Relaxed structures from a DFT study of a regular Si-O bond near the interface of SiO2 on GaN(1-100)

They can include metastable forms and reference structures, such as a clean host or a free molecule. Learned potentials proposed many of the starting structures, and made any amorphous part.

A reaction's end (Ga80H6N80O70Si35), relaxed in r2SCAN:
271
Lattice="12.7344 0 0 0 10.3688 0 -0.7418 0.9081 25.2844" pbc="T T T"
N 10.894 4.701 0.435
Ga 10.911 2.729 0.604
N 4.578 4.841 0.627
Ga 10.937 7.934 0.647
Ga 1.398 8.045 0.615
N 10.855 9.89 0.646
N 1.468 10.034 0.604
Ga 1.411 2.796 0.688
N 7.715 4.612 0.7
N 1.4 4.75 0.674
Ga 7.747 8.017 0.693
Ga 4.6 2.884 0.805
Ga 4.555 8.058 0.801
N 4.627 10.014 0.828
N 7.704 9.986 0.903
Ga 7.74 2.701 0.954
Ga 12.525 0.24 1.5
Ga 12.487 5.427 1.481
N 12.518 2.191 1.578
Ga 9.339 5.366 1.556
Ga 2.974 5.483 1.599
N 9.349 7.314 1.631
N 12.551 7.379 1.591
Ga 9.353 0.212 1.727
Ga 2.992 0.285 1.696
N 2.988 2.237 1.687
N 9.412 2.157 1.733
Ga 6.175 5.43 1.654
N 2.927 7.425 1.677
N 6.168 7.373 1.683
Ga 6.155 0.268 1.838
N 6.118 2.208 1.837
Ga 12.519 2.83 3.42
N 2.982 4.818 3.44
N 9.357 4.78 3.426
N 12.513 4.793 3.357
Ga 12.536 8.014 3.428
N 12.534 9.978 3.377
Ga 9.383 2.828 3.528
Ga 2.978 2.862 3.507
N 6.167 4.809 3.497
Ga 2.953 8.032 3.508
Ga 6.174 8.006 3.524
Ga 9.361 7.977 3.471
N 9.363 9.934 3.528
N 2.977 9.989 3.504
Ga 6.162 2.859 3.611
N 6.166 9.955 3.611
Ga 1.361 5.439 4.345
Ga 10.972 0.232 4.388
Ga 1.36 0.259 4.371
N 1.366 2.215 4.381
N 10.972 2.189 4.419
Ga 7.781 5.431 4.4
Ga 10.954 5.428 4.356
Ga 4.562 5.452 4.404
N 1.362 7.39 4.414
N 4.556 7.397 4.425
N 7.776 7.375 4.43
N 10.965 7.378 4.399
Ga 7.786 0.236 4.46
Ga 4.557 0.257 4.455
N 4.55 2.212 4.458
N 7.788 2.196 4.455
Ga 10.952 2.844 6.245
Ga 1.372 2.851 6.219
N 1.372 4.807 6.197
N 4.581 4.81 6.243
N 7.783 4.798 6.242
N 10.947 4.8 6.209
Ga 10.964 8.022 6.246
N 1.374 9.989 6.212
N 10.961 9.975 6.23
Ga 7.787 2.844 6.279
Ga 4.574 2.857 6.274
Ga 1.375 8.033 6.251
Ga 4.571 8.031 6.267
Ga 7.78 8.023 6.271
N 4.573 9.981 6.268
N 7.786 9.974 6.284
Ga 2.967 0.26 7.135
N 2.966 2.214 7.133
Ga 2.967 5.449 7.131
N -0.204 2.208 7.162
N 6.182 2.211 7.168
N 9.374 2.207 7.199
Ga -0.209 5.445 7.157
Ga 6.188 5.443 7.162
Ga 9.373 5.436 7.175
N -0.194 7.397 7.217
N 2.968 7.399 7.177
N 6.173 7.393 7.182
N 9.38 7.389 7.187
Ga -0.2 10.621 7.164
Ga 6.177 10.621 7.164
Ga 9.384 10.619 7.182
N 2.985 9.991 8.95
Ga -0.216 2.86 8.987
Ga 2.981 2.863 8.952
Ga 6.196 2.859 8.997
Ga 9.365 2.851 9.041
N -0.217 4.818 9.002
N 2.974 4.816 8.964
N 6.204 4.813 9.005
N 9.376 4.803 9.021
Ga 2.974 8.047 9.022
Ga 6.18 8.033 9.027
Ga 9.391 8.035 9.027
N -0.199 9.988 8.999
N 6.185 9.982 8.983
N 9.384 9.991 9.021
Ga -0.181 8.039 9.076
N 1.39 2.21 9.841
N 4.584 2.209 9.847
Ga 1.386 5.479 9.896
Ga 4.58 5.46 9.867
N 4.56 7.407 9.947
N 7.796 7.381 9.923
Ga 1.415 10.618 9.885
Ga 4.574 10.619 9.87
Ga 7.765 10.635 9.904
N 7.763 2.227 9.971
N 10.954 2.221 9.967
Ga 7.797 5.427 9.97
Ga 10.944 5.444 9.988
N 1.424 7.421 10.038
N 10.96 7.4 10.018
Ga 10.97 10.626 9.961
Ga 1.405 2.904 11.618
Ga 4.574 2.867 11.647
N 4.584 4.822 11.671
N 1.378 4.857 11.705
Ga 7.811 8.038 11.733
N 1.456 9.977 11.68
N 4.562 9.984 11.672
N 7.758 9.987 11.705
Ga 7.741 2.854 11.833
Ga 10.959 2.88 11.802
N 7.822 4.801 11.839
N 10.924 4.832 11.846
Ga 4.571 8.055 11.794
N 10.994 9.984 11.807
Ga 10.957 8.028 11.874
Ga 1.454 8.057 11.943
N 2.973 2.263 12.504
N -0.126 2.189 12.608
Ga 2.999 5.441 12.625
N 6.211 7.344 12.581
Ga 6.141 10.559 12.649
N 6.104 2.154 12.708
N 9.361 2.164 12.674
Ga 6.157 5.389 12.664
Ga -0.085 10.603 12.663
Ga 3.007 10.646 12.678
Ga 9.345 10.59 12.665
Ga -0.173 5.403 12.767
Ga 9.369 5.471 12.893
N -0.151 7.358 12.868
N 9.347 7.45 12.851
N 3.068 7.409 13.04
H 9.382 2.452 13.654
Si 2.921 2.899 14.147
O 2.924 4.488 14.137
Si 0.068 2.783 14.246
O 6.05 4.406 14.196
Si 6.214 7.973 14.221
H 10.978 8.736 14.163
O 5.944 9.546 14.158
O 0.388 9.691 14.212
H 3.029 10.336 14.153
Si 5.779 2.837 14.319
O -0.168 4.364 14.27
O 9.024 9.826 14.266
Si -0.391 8.299 14.373
Si 9.066 8.237 14.493
O 9.571 5.075 14.68
O 1.541 2.34 14.782
O 4.289 2.388 14.819
Si 3.506 7.52 14.829
O 5.059 7.057 14.892
O 7.614 7.589 14.891
O 11.689 1.911 15.047
O 6.673 2.083 15.402
O -0.163 7.454 15.72
O 3.592 8.936 15.662
O 2.644 6.516 15.757
O 9.91 7.904 15.824
Si 9.427 4.627 16.214
H 9.527 7.212 16.382
O 7.985 3.99 16.462
Si 11.426 2.223 16.61
O 10.506 3.525 16.674
Si 7.286 2.595 16.797
O 8.216 1.339 17.131
O 0.111 2.567 17.285
Si -0.083 7.634 17.345
Si 3.805 9.146 17.27
O 10.769 0.972 17.386
O 9.55 5.778 17.369
Si 2.617 6.424 17.393
O 0.295 9.19 17.575
O 2.712 10.274 17.679
O 1.073 6.603 17.832
O 3.51 7.676 17.91
O 6.335 2.934 18.041
O 5.209 9.587 17.98
O 3.228 5.085 18.061
Si 9.354 0.98 18.178
O 11.365 7.315 18.254
Si 1.364 9.945 18.515
Si 10.067 6.492 18.738
O 9.068 9.921 18.804
Si 0.418 2.435 18.865
O 0.781 0.903 19.194
O 1.598 3.418 19.225
O 8.85 7.424 19.237
O 9.364 2.154 19.302
O 4.139 2.855 19.268
Si 3.053 4.038 19.296
Si 5.71 2.57 19.475
Si 5.566 9.848 19.57
O 11.876 2.9 19.715
O 1.765 8.904 19.662
O 5.976 1.021 19.798
Si 8.505 8.863 19.872
O 10.451 5.559 20.013
O 6.888 9 20.03
Si 10.543 2.33 20.405
O 4.239 9.582 20.484
O 6.339 3.419 20.715
O 3.164 4.695 20.758
Si 2.868 8.761 20.819
O 10.867 0.852 20.933
O 3.32 7.239 20.914
O 8.164 5.274 21.189
O 5.497 5.845 21.213
O 9.367 9.069 21.25
Si 9.757 5.008 21.381
O 10.047 3.415 21.489
Si 6.67 4.769 21.543
Si 3.897 5.892 21.513
O 12.026 8.956 21.796
Si 10.677 9.874 21.805
O 2.027 9.151 22.131
O 10.356 5.683 22.757
Si 0.556 9.283 22.798
O 3.498 5.787 23.093
O 0.303 10.872 23.122
O 6.653 4.663 23.168
O 10.521 10.42 23.311
O 2.631 0.889 23.843
O 8.213 11.054 23.82
O 8.271 6.57 23.929
O 5.433 11.082 23.888
Si 9.875 6.441 24.121
O 5.634 6.826 24.132
Si 6.89 5.84 24.25
O 0.542 8.425 24.164
Si 9.747 1.04 24.288
Si 1.096 1.286 24.262
O 10.098 2.604 24.369
O 0.791 2.852 24.368
Si 4.041 6.623 24.359
O 10.428 7.911 24.364
Si 6.865 1.178 24.548
Si 4.032 1.305 24.502
O 4.076 2.901 24.545
O 3.474 8.102 24.514
H 7.072 8.723 24.471
O 6.965 2.75 24.672
H 0.688 6 24.994

A reaction's end (Ga80H6N80O70Si35), relaxed in r2SCAN:
271
Lattice="12.7344 0 0 0 10.3688 0 -0.7418 0.9081 25.2844" pbc="T T T"
N 10.897 4.716 0.411
Ga 10.909 2.743 0.594
N 4.577 4.848 0.63
Ga 1.395 8.056 0.601
N 1.466 10.047 0.596
Ga 1.408 2.806 0.687
N 7.716 4.62 0.695
N 1.399 4.759 0.667
Ga 7.741 8.024 0.692
Ga 10.936 7.95 0.656
N 10.853 9.904 0.656
Ga 4.597 2.891 0.802
Ga 4.553 8.067 0.799
N 4.626 10.022 0.825
Ga 7.735 2.708 0.944
N 7.702 9.993 0.903
Ga 12.524 0.249 1.497
Ga 9.341 5.372 1.543
Ga 12.485 5.435 1.468
N 12.515 2.199 1.573
Ga 2.971 5.489 1.593
N 9.344 7.32 1.625
N 12.554 7.386 1.586
Ga 9.348 0.222 1.728
Ga 2.989 0.289 1.69
N 2.986 2.24 1.682
N 9.409 2.166 1.725
Ga 6.173 5.433 1.652
N 2.922 7.431 1.668
N 6.162 7.376 1.682
Ga 6.152 0.273 1.836
N 6.116 2.213 1.832
N 12.507 4.792 3.345
Ga 12.513 2.83 3.414
N 2.973 4.815 3.432
N 9.35 4.78 3.416
Ga 12.535 8.013 3.422
N 12.531 9.977 3.373
Ga 9.375 2.828 3.521
Ga 2.97 2.86 3.502
N 6.155 4.806 3.492
Ga 2.944 8.03 3.498
Ga 6.161 8.004 3.52
Ga 9.352 7.976 3.464
N 9.353 9.933 3.527
N 2.968 9.987 3.496
Ga 6.152 2.857 3.607
N 6.151 9.953 3.609
Ga 1.354 5.433 4.337
Ga 10.949 5.423 4.343
Ga 10.966 0.227 4.379
Ga 1.355 0.254 4.369
N 1.359 2.209 4.377
N 7.778 2.19 4.446
N 10.965 2.184 4.409
Ga 4.549 5.446 4.399
Ga 7.771 5.426 4.389
N 1.359 7.384 4.41
N 4.542 7.391 4.42
N 7.765 7.369 4.418
N 10.96 7.373 4.385
Ga 7.772 0.231 4.454
Ga 4.542 0.251 4.455
N 4.539 2.205 4.456
Ga 1.364 2.836 6.216
Ga 10.943 2.83 6.235
N 1.365 4.791 6.188
N 4.56 4.796 6.236
N 7.763 4.785 6.229
N 10.939 4.785 6.196
Ga 1.373 8.018 6.246
Ga 10.958 8.008 6.229
N 1.37 9.974 6.209
N 10.954 9.962 6.221
Ga 4.553 2.842 6.272
Ga 7.769 2.831 6.27
Ga 4.547 8.018 6.262
Ga 7.76 8.01 6.255
N 4.546 9.968 6.271
N 7.761 9.961 6.275
N 2.951 2.194 7.144
Ga 2.951 5.431 7.135
Ga 6.166 5.426 7.148
Ga 12.519 5.425 7.144
N 6.163 2.194 7.162
N 9.359 2.19 7.18
N 12.521 2.189 7.154
Ga 9.359 5.419 7.15
N -0.197 7.376 7.198
N 2.954 7.383 7.196
N 6.149 7.376 7.162
N 9.368 7.37 7.15
Ga -0.204 10.603 7.155
Ga 2.949 10.608 7.16
Ga 6.151 10.606 7.159
Ga 9.366 10.603 7.155
Ga -0.223 2.83 8.98
Ga 2.959 2.832 8.967
Ga 6.166 2.835 8.991
Ga 9.345 2.828 9.02
N -0.22 4.786 8.987
N 2.953 4.789 8.967
N 6.17 4.788 8.988
N 9.355 4.778 8.992
Ga 6.142 8.011 9.001
Ga 9.373 8.01 8.981
N -0.202 9.959 8.986
N 2.956 9.965 8.988
N 6.145 9.96 8.98
N 9.356 9.966 8.985
Ga -0.177 8.01 9.051
Ga 2.956 8.02 9.052
N 7.765 7.351 9.849
N 1.369 2.17 9.861
N 4.565 2.179 9.864
N 7.742 2.204 9.948
N 10.935 2.192 9.94
Ga 1.37 5.446 9.906
Ga 4.557 5.433 9.872
Ga 7.769 5.399 9.93
Ga 10.931 5.404 9.948
N 10.956 7.358 9.941
Ga 1.38 10.574 9.935
Ga 4.55 10.587 9.905
Ga 7.739 10.617 9.868
Ga 10.95 10.601 9.905
N 4.549 7.383 9.974
N 1.403 7.391 10.073
Ga 1.375 2.858 11.64
Ga 7.775 8.024 11.634
Ga 4.55 2.836 11.664
N 1.361 4.82 11.716
N 4.559 4.793 11.675
N 10.954 9.941 11.717
N 4.531 9.951 11.725
N 7.722 9.969 11.665
Ga 7.714 2.824 11.811
Ga 10.942 2.837 11.779
N 7.786 4.765 11.79
N 10.906 4.784 11.801
Ga 4.572 8.016 11.839
Ga 10.962 7.992 11.762
N 1.388 9.924 11.759
Ga 1.416 8.003 12.007
N 2.948 2.215 12.523
N -0.165 2.134 12.619
N 9.337 2.135 12.641
Ga 6.146 5.368 12.645
N 6.247 7.324 12.594
N 9.323 7.406 12.63
Ga 9.328 10.57 12.58
N 6.09 2.129 12.72
Ga -0.213 5.353 12.749
Ga 2.983 5.403 12.653
Ga -0.202 10.533 12.693
Ga 6.136 10.536 12.661
Ga 2.962 10.604 12.721
Ga 9.34 5.428 12.807
N -0.232 7.307 12.891
N 3.102 7.359 13.108
H 9.364 2.404 13.626
Si 2.892 2.853 14.166
O 2.879 4.44 14.156
O 5.988 4.401 14.178
Si 6.376 7.95 14.24
Si 9.227 8.156 14.241
O 6.104 9.525 14.185
O 9.179 9.752 14.171
H 2.898 10.268 14.197
Si 0.03 2.747 14.254
Si 5.758 2.829 14.325
O -0.201 4.329 14.257
O -0.223 9.597 14.267
Si 12.164 8.051 14.497
O 9.437 5.026 14.587
O 1.505 2.292 14.793
O 4.274 2.346 14.823
O 5.216 7.066 14.939
Si 3.638 7.468 14.89
O 7.833 7.566 14.859
O 10.621 7.707 14.903
O 11.645 1.907 15.065
O 6.68 2.148 15.432
O 0.182 7.357 15.739
O 3.692 8.903 15.69
O 2.868 6.43 15.854
Si 9.335 4.715 16.163
O 7.874 4.147 16.53
Si 11.333 2.281 16.604
O 10.352 3.532 16.588
H 9.474 9.117 16.65
Si 7.238 2.714 16.836
H 8.823 8.8 16.802
O 8.195 1.489 17.207
O 9.594 5.887 17.249
O -0.014 2.709 17.294
Si 3.91 9.154 17.295
O 10.724 1.021 17.413
Si 0.115 7.572 17.358
Si 2.802 6.401 17.486
O 0.425 9.15 17.545
O 2.814 10.29 17.672
O 1.255 6.57 17.933
O 3.641 7.699 17.976
O 5.308 9.616 18.002
O 6.233 2.976 18.058
Si 9.336 1.13 18.249
O 3.439 5.086 18.171
O 11.49 7.291 18.163
Si 1.444 9.971 18.479
Si 10.118 6.568 18.615
Si 0.429 2.485 18.829
O 8.999 10.141 18.98
O 0.796 0.938 19.067
O 1.666 3.43 19.08
O 8.966 7.578 19.131
O 9.453 2.347 19.311
Si 3.102 4.022 19.358
Si 5.744 2.564 19.534
O 4.156 2.815 19.467
Si 5.636 9.85 19.603
O 1.827 8.977 19.671
O 6.07 1.02 19.828
O 11.995 2.927 19.833
O 10.431 5.632 19.925
Si 8.546 8.921 19.908
O 6.924 8.965 20.083
Si 10.601 2.427 20.455
O 4.298 9.595 20.505
O 6.441 3.411 20.736
O 3.066 4.705 20.814
Si 2.916 8.788 20.831
O 3.34 7.255 20.929
O 10.819 0.925 20.981
O 8.163 5.368 21.152
O 5.459 5.787 21.213
Si 9.765 5.116 21.321
O 9.411 9.063 21.289
O 10.095 3.537 21.506
Si 6.7 4.79 21.537
Si 3.865 5.886 21.532
O 12.059 9.014 21.769
Si 10.699 9.916 21.819
O 2.064 9.177 22.137
O 10.355 5.805 22.699
Si 0.584 9.316 22.782
O 3.474 5.794 23.113
O 0.322 10.905 23.103
O 6.714 4.683 23.162
O 10.551 10.428 23.34
O 2.636 0.906 23.844
O 8.223 11.054 23.824
O 8.272 6.62 23.945
O 5.436 11.086 23.885
Si 9.879 6.487 24.1
O 5.63 6.821 24.118
O 0.551 8.453 24.146
Si 6.903 5.86 24.247
Si 9.754 1.048 24.297
Si 1.101 1.308 24.257
O 10.1 2.612 24.366
O 0.796 2.872 24.365
Si 4.039 6.63 24.364
O 10.442 7.946 24.372
Si 6.87 1.181 24.544
Si 4.038 1.315 24.5
O 4.087 2.911 24.543
O 3.48 8.113 24.513
H 7.043 8.737 24.468
O 6.964 2.754 24.664
H 0.69 6.002 24.984

A reaction's end (Ga80H6N80O70Si35), relaxed in r2SCAN:
271
Lattice="12.7344 0 0 0 10.3688 0 -0.7418 0.9081 25.2844" pbc="T T T"
N 10.883 4.685 0.44
Ga 10.909 2.711 0.597
N 4.567 4.835 0.617
Ga 1.395 8.037 0.611
N 1.465 10.028 0.606
Ga 1.407 2.789 0.695
N 7.702 4.604 0.692
N 1.393 4.742 0.677
Ga 10.934 7.922 0.654
Ga 7.742 8.011 0.694
N 10.852 9.876 0.653
Ga 4.595 2.878 0.806
Ga 4.552 8.052 0.803
N 4.624 10.008 0.83
N 7.701 9.981 0.902
Ga 7.735 2.695 0.953
Ga 12.523 0.23 1.503
Ga 12.48 5.416 1.482
N 12.515 2.18 1.582
Ga 6.165 5.423 1.649
Ga 9.329 5.354 1.555
Ga 2.969 5.476 1.599
N 9.342 7.304 1.633
N 12.551 7.369 1.594
Ga 9.35 0.203 1.73
Ga 2.99 0.278 1.698
N 9.409 2.147 1.731
N 2.986 2.229 1.692
N 2.924 7.418 1.679
N 6.163 7.366 1.685
Ga 6.153 0.262 1.84
N 6.115 2.201 1.838
Ga 12.521 2.821 3.423
N 2.983 4.811 3.442
N 9.358 4.771 3.426
N 12.514 4.784 3.359
Ga 12.539 8.005 3.431
N 12.538 9.969 3.381
Ga 9.386 2.819 3.527
Ga 2.98 2.854 3.511
N 6.167 4.802 3.494
Ga 2.954 8.024 3.51
Ga 6.175 7.998 3.526
Ga 9.363 7.968 3.473
N 9.366 9.926 3.532
N 2.98 9.982 3.508
Ga 6.165 2.852 3.612
N 6.17 9.947 3.614
Ga 1.362 5.43 4.348
Ga 10.976 0.223 4.392
Ga 1.363 0.251 4.376
N 1.368 2.207 4.386
N 10.975 2.18 4.423
Ga 4.564 5.445 4.405
Ga 7.783 5.423 4.4
Ga 10.956 5.419 4.357
N 1.364 7.382 4.419
N 4.558 7.39 4.428
N 7.778 7.367 4.434
N 10.967 7.369 4.402
Ga 4.561 0.25 4.458
Ga 7.79 0.228 4.464
N 4.554 2.204 4.462
N 7.791 2.188 4.457
Ga 1.379 2.843 6.225
Ga 10.962 2.835 6.25
N 1.378 4.798 6.202
N 4.589 4.804 6.245
N 7.792 4.791 6.243
N 10.956 4.791 6.212
Ga 10.971 8.013 6.25
N 1.382 9.981 6.218
N 10.97 9.967 6.235
Ga 4.583 2.85 6.277
Ga 7.798 2.837 6.282
Ga 1.381 8.024 6.255
Ga 4.579 8.024 6.27
Ga 7.788 8.016 6.274
N 4.583 9.974 6.273
N 7.797 9.967 6.289
N 2.975 2.207 7.138
Ga 2.974 5.442 7.133
Ga 2.977 10.622 7.14
N -0.195 2.2 7.173
N 6.193 2.204 7.172
N 9.385 2.2 7.207
Ga -0.201 5.436 7.164
Ga 6.197 5.437 7.16
Ga 9.384 5.429 7.177
N -0.187 7.388 7.224
N 2.975 7.391 7.18
N 6.182 7.388 7.186
N 9.389 7.382 7.192
Ga -0.191 10.612 7.173
Ga 6.188 10.615 7.169
Ga 9.395 10.611 7.189
Ga 9.385 2.844 9.049
Ga -0.2 2.85 9
Ga 2.997 2.855 8.957
Ga 6.213 2.854 9
N -0.206 4.808 9.012
N 2.984 4.809 8.966
N 6.218 4.809 9.002
N 9.393 4.796 9.024
Ga 2.985 8.04 9.022
Ga 6.195 8.029 9.03
Ga 9.406 8.029 9.032
N -0.185 9.979 9.01
N 2.999 9.984 8.956
N 6.202 9.978 8.991
N 9.402 9.985 9.03
Ga -0.17 8.029 9.084
N 1.41 2.2 9.851
N 4.603 2.204 9.852
Ga 1.398 5.467 9.905
Ga 4.593 5.456 9.86
N 4.572 7.403 9.945
N 7.812 7.38 9.931
Ga 1.429 10.608 9.894
Ga 4.59 10.615 9.874
Ga 7.783 10.631 9.912
N 7.782 2.222 9.975
N 10.972 2.212 9.988
Ga 7.811 5.425 9.964
Ga 10.956 5.433 10.002
N 1.437 7.41 10.041
N 10.972 7.391 10.029
Ga 10.988 10.617 9.977
Ga 1.44 2.889 11.629
Ga 4.605 2.865 11.651
N 1.396 4.841 11.718
N 4.602 4.819 11.661
Ga 7.833 8.043 11.743
N 1.477 9.964 11.69
N 4.582 9.985 11.678
N 7.781 9.99 11.717
Ga 7.774 2.853 11.834
Ga 10.989 2.864 11.83
N 7.838 4.801 11.826
Ga 4.585 8.055 11.789
N 11.016 9.975 11.828
N 10.933 4.818 11.867
Ga 1.472 8.043 11.944
Ga 10.97 8.019 11.885
N 3.01 2.26 12.522
N -0.078 2.17 12.626
Ga 3.023 5.434 12.623
Ga 6.175 5.402 12.643
N 6.223 7.353 12.573
N 6.141 2.159 12.713
N 9.387 2.16 12.698
Ga -0.06 10.581 12.686
Ga 3.03 10.641 12.685
Ga 6.162 10.563 12.655
Ga 9.365 10.583 12.687
Ga -0.159 5.368 12.783
Ga 9.364 5.484 12.891
N -0.131 7.323 12.864
N 9.367 7.463 12.872
N 3.083 7.401 13.037
H 9.391 2.447 13.681
O 2.975 4.49 14.143
Si 2.985 2.902 14.164
O 6.063 4.438 14.176
Si 6.224 7.973 14.216
H 10.993 8.642 14.226
O 5.962 9.549 14.162
O 0.412 9.629 14.218
H 3.036 10.34 14.162
Si 0.132 2.748 14.272
Si 5.837 2.865 14.315
O -0.181 4.318 14.291
O 9.054 9.822 14.295
Si -0.356 8.233 14.373
Si 9.068 8.228 14.541
O 9.403 5.257 14.705
O 1.613 2.358 14.829
O 4.359 2.39 14.83
Si 3.522 7.513 14.823
O 5.073 7.053 14.884
O 7.615 7.578 14.881
O 11.848 1.771 15.061
O 6.795 2.202 15.403
O 3.607 8.932 15.645
O -0.182 7.369 15.719
O 2.67 6.512 15.765
O 9.784 7.958 15.985
O 10.089 3.232 16.152
Si 9.311 4.652 16.188
H 10.187 8.763 16.331
Si 11.219 2.166 16.488
O 7.829 4.211 16.653
Si 7.2 2.747 16.871
O 10.593 0.844 17.177
Si 3.826 9.163 17.248
Si -0.028 7.572 17.34
O 8.046 1.478 17.36
O -0.381 2.835 17.407
O 9.865 5.517 17.433
Si 2.666 6.417 17.401
O 0.395 9.128 17.474
O 2.756 10.32 17.638
O 1.113 6.537 17.842
O 3.493 7.713 17.915
O 6.083 3.002 17.996
O 5.235 9.58 17.954
O 3.337 5.111 18.079
Si 9.321 1.024 18.179
O 11.416 7.362 18.271
Si 1.379 9.986 18.419
Si 10.127 6.476 18.694
Si 0.314 2.52 18.83
O 0.666 0.954 18.918
O 1.599 3.429 18.928
O 9.055 9.988 18.858
O 8.874 7.432 19.09
O 9.636 2.251 19.187
Si 3.01 4.054 19.282
Si 5.651 2.575 19.488
O 4.066 2.854 19.46
Si 5.587 9.845 19.544
O 1.758 9.041 19.654
O 5.985 1.027 19.757
Si 8.519 8.826 19.829
O 12.065 2.899 20.041
O 6.901 8.977 20
O 10.458 5.636 20.058
Si 10.613 2.359 20.475
O 4.258 9.591 20.462
O 6.392 3.399 20.686
O 2.947 4.754 20.734
Si 2.865 8.804 20.796
O 3.293 7.27 20.879
O 10.769 0.849 20.986
O 8.121 5.337 21.167
O 5.39 5.75 21.175
O 9.386 8.979 21.218
Si 9.716 5.046 21.374
O 9.966 3.442 21.477
Si 6.641 4.766 21.516
Si 3.794 5.891 21.484
O 12.031 8.962 21.782
Si 10.652 9.834 21.809
O 2.029 9.167 22.121
O 10.323 5.675 22.769
Si 0.556 9.291 22.79
O 6.648 4.664 23.143
O 3.436 5.808 23.076
O 0.289 10.878 23.123
O 10.498 10.352 23.33
O 2.624 0.884 23.846
O 8.209 11.048 23.821
O 8.254 6.576 23.943
O 5.428 11.08 23.889
Si 9.858 6.43 24.131
O 5.611 6.805 24.106
Si 6.875 5.831 24.238
O 0.543 8.431 24.155
Si 9.747 1.011 24.29
Si 1.09 1.284 24.265
Si 4.018 6.619 24.344
O 10.115 2.573 24.365
O 0.791 2.85 24.373
O 10.43 7.89 24.379
Si 6.862 1.176 24.547
Si 4.026 1.3 24.504
O 4.071 2.896 24.546
O 3.469 8.104 24.514
H 7.048 8.711 24.472
O 6.963 2.75 24.667
H 0.682 5.988 24.994
